Relaxed structures: Pnma Co2Si(001) on Pnma MoO3(100)

4 cells of Co2Si(001) on 5 of MoO3(100), with [010] along [010]; the film is strained by +1.7% and +0.8% in the plane and −0.7% along its normal. The learned potential PET-MAD placed the film on the substrate, for up to three pairs of terminations. DFT then relaxed up to 6 Å on each side of the interface, with the rest of the substrate held and the rest of the film rigid, and the same atoms of each slab alone.

The strained slab of Pnma Co2Si(001) alone (64 Co and 32 Si atoms), relaxed in r2SCAN+rVV10:
96
Lattice="3.6869 0 0 0 19.5073 0 0 0 25.6" pbc="T T F"
Co 2.782 2.042 6.479
Co 2.782 6.918 6.479
Co 2.782 11.795 6.479
Co 2.782 16.672 6.479
Si 2.782 4.553 6.641
Si 2.782 9.43 6.641
Si 2.782 14.307 6.641
Si 2.782 19.184 6.641
Co 0.939 3.332 7.42
Co 0.939 8.209 7.42
Co 0.939 13.086 7.42
Co 0.939 17.963 7.42
Co 0.939 0.84 7.73
Co 0.939 5.717 7.73
Co 0.939 10.594 7.73
Co 0.939 15.471 7.73
Si 2.782 2.018 8.657
Si 2.782 6.895 8.657
Si 2.782 11.771 8.657
Si 2.782 16.648 8.657
Co 2.782 4.36 8.927
Co 2.782 9.237 8.927
Co 2.782 14.114 8.927
Co 2.782 18.991 8.927
Co 0.939 2.705 9.786
Co 0.939 7.582 9.786
Co 0.939 12.459 9.786
Co 0.939 17.335 9.786
Si 0.939 0.138 10.04
Si 0.939 5.015 10.04
Si 0.939 9.892 10.04
Si 0.939 14.768 10.04
Co 2.782 1.286 10.861
Co 2.782 6.163 10.861
Co 2.782 11.04 10.861
Co 2.782 15.917 10.861
Co 2.782 3.725 11.299
Co 2.782 8.602 11.299
Co 2.782 13.479 11.299
Co 2.782 18.356 11.299
Si 0.939 2.55 12.078
Si 0.939 7.427 12.078
Si 0.939 12.303 12.078
Si 0.939 17.18 12.078
Co 0.938 0.253 12.346
Co 0.938 5.13 12.346
Co 0.938 10.006 12.346
Co 0.938 14.883 12.346
Co 2.782 1.929 13.255
Co 2.782 6.806 13.255
Co 2.782 11.683 13.255
Co 2.782 16.56 13.255
Si 2.782 4.511 13.521
Si 2.782 9.388 13.521
Si 2.782 14.265 13.521
Si 2.782 19.142 13.521
Co 0.939 3.354 14.285
Co 0.939 8.231 14.285
Co 0.939 13.108 14.285
Co 0.939 17.985 14.285
Co 0.938 0.918 14.727
Co 0.938 5.795 14.727
Co 0.938 10.672 14.727
Co 0.938 15.549 14.727
Si 2.782 2.041 15.542
Si 2.782 6.918 15.542
Si 2.782 11.794 15.542
Si 2.782 16.671 15.542
Co 2.781 4.346 15.809
Co 2.781 9.222 15.809
Co 2.781 14.099 15.809
Co 2.781 18.976 15.809
Co 0.937 2.689 16.645
Co 0.937 7.566 16.645
Co 0.937 12.443 16.645
Co 0.937 17.319 16.645
Si 0.938 0.159 16.897
Si 0.938 5.036 16.897
Si 0.938 9.913 16.897
Si 0.938 14.789 16.897
Co 2.78 1.295 17.81
Co 2.78 6.172 17.81
Co 2.78 11.049 17.81
Co 2.78 15.926 17.81
Co 2.781 3.695 18.174
Co 2.781 8.572 18.174
Co 2.781 13.449 18.174
Co 2.781 18.326 18.174
Si 0.937 2.415 18.916
Si 0.937 7.291 18.916
Si 0.937 12.168 18.916
Si 0.937 17.045 18.916
Co 0.939 0.059 19.065
Co 0.939 4.936 19.065
Co 0.939 9.813 19.065
Co 0.939 14.69 19.065
